Relaxed surfaces of Zr3Te2 (I4/mmm)

Miller indices refer to the conventional cell with roughly a = 3.8 Å, c = 18.6 Å. A slab's termination, or an adsorbate's site, needn't be the most stable one. Unless it was free, the lattice is the bulk crystal's, which may come from another functional.

A (001) slab (2 Te and 3 Zr atoms), relaxed in RPBE:
5
Lattice="3.7536 0 0 0 3.7536 0 0 0 21.1039" pbc="T T F"
Te 0 0 7.463
Zr 1.877 1.877 8.771
Zr 0 0 10.552
Zr 1.877 1.877 12.333
Te 0 0 13.641

A (001) slab with H added as an adsorbate (1 H, 8 Te and 12 Zr atoms), relaxed in RPBE with the first 12 atoms held:
21
Lattice="7.5073 0 0 0 7.5073 0 0 0 21.1039" pbc="T T F"
Te 0 0 6.213
Te 3.754 0 6.213
Te 0 3.754 6.213
Te 3.754 3.754 6.213
Zr 1.877 1.877 7.521
Zr 5.63 1.877 7.521
Zr 1.877 5.63 7.521
Zr 5.63 5.63 7.521
Zr 0 0 9.302
Zr 3.754 0 9.302
Zr 0 3.754 9.302
Zr 3.754 3.754 9.302
Zr 5.63 5.63 11.044
Zr 5.631 1.877 11.127
Zr 1.877 5.631 11.127
Zr 1.876 1.876 11.201
Te 3.774 3.774 12.391
Te 7.487 3.775 12.391
Te 3.775 7.487 12.391
Te 7.485 7.485 12.392
H 1.879 1.879 13.104

A (001) slab with H added as an adsorbate (1 H, 8 Te and 12 Zr atoms), relaxed in RPBE with the first 12 atoms held:
21
Lattice="7.5073 0 0 0 7.5073 0 0 0 21.1039" pbc="T T F"
Te 0 0 6.213
Te 3.754 0 6.213
Te 0 3.754 6.213
Te 3.754 3.754 6.213
Zr 1.877 1.877 7.521
Zr 5.63 1.877 7.521
Zr 1.877 5.63 7.521
Zr 5.63 5.63 7.521
Zr 0 0 9.302
Zr 3.754 0 9.302
Zr 0 3.754 9.302
Zr 3.754 3.754 9.302
H 0 1.877 10.088
Zr 1.881 1.877 11.092
Zr 5.626 1.877 11.092
Zr 1.878 5.63 11.053
Zr 5.63 5.63 11.053
Te 0 3.777 12.426
Te 3.754 3.765 12.391
Te 0 7.483 12.426
Te 3.754 7.496 12.391

A (001) slab with S added as an adsorbate (1 S, 8 Te and 12 Zr atoms), relaxed in RPBE with the first 12 atoms held:
21
Lattice="7.5073 0 0 0 7.5073 0 0 0 21.1039" pbc="T T F"
Te 0 0 6.213
Te 3.754 0 6.213
Te 0 3.754 6.213
Te 3.754 3.754 6.213
Zr 1.877 1.877 7.521
Zr 5.63 1.877 7.521
Zr 1.877 5.63 7.521
Zr 5.63 5.63 7.521
Zr 0 0 9.302
Zr 3.754 0 9.302
Zr 0 3.754 9.302
Zr 3.754 3.754 9.302
Zr 5.631 5.631 10.917
Zr 5.63 1.877 11.139
Zr 1.877 5.63 11.139
Zr 1.877 1.877 11.332
Te 3.833 3.833 12.374
Te 7.427 3.833 12.374
Te 3.833 7.427 12.374
Te 7.428 7.428 12.374
S 1.876 1.876 13.799

A (001) slab with N added as an adsorbate (1 N, 8 Te and 12 Zr atoms), relaxed in RPBE with the first 12 atoms held:
21
Lattice="7.5073 0 0 0 7.5073 0 0 0 21.1039" pbc="T T F"
Te 0 0 6.213
Te 3.754 0 6.213
Te 0 3.754 6.213
Te 3.754 3.754 6.213
Zr 1.877 1.877 7.521
Zr 5.63 1.877 7.521
Zr 1.877 5.63 7.521
Zr 5.63 5.63 7.521
Zr 0 0 9.302
Zr 3.754 0 9.302
Zr 0 3.754 9.302
Zr 3.754 3.754 9.302
N 1.875 1.877 9.495
Zr 5.628 5.63 11.019
Zr 5.627 1.877 11.099
Zr 1.879 5.63 11.099
Zr 1.881 1.877 11.482
Te 7.458 3.802 12.442
Te 7.458 7.459 12.442
Te 3.804 3.804 12.454
Te 3.804 7.457 12.454

A (001) slab (8 Te and 12 Zr atoms), relaxed in RPBE with the first 12 atoms held:
20
Lattice="7.5073 0 0 0 7.5073 0 0 0 21.1039" pbc="T T F"
Te 0 0 6.213
Te 3.754 0 6.213
Te 0 3.754 6.213
Te 3.754 3.754 6.213
Zr 1.877 1.877 7.521
Zr 5.63 1.877 7.521
Zr 1.877 5.63 7.521
Zr 5.63 5.63 7.521
Zr 0 0 9.302
Zr 3.754 0 9.302
Zr 0 3.754 9.302
Zr 3.754 3.754 9.302
Zr 1.877 1.877 11.088
Zr 5.631 1.877 11.087
Zr 1.877 5.63 11.087
Zr 5.631 5.63 11.087
Te 0 0 12.391
Te 3.755 -0.001 12.39
Te 0 3.754 12.391
Te 3.755 3.754 12.39
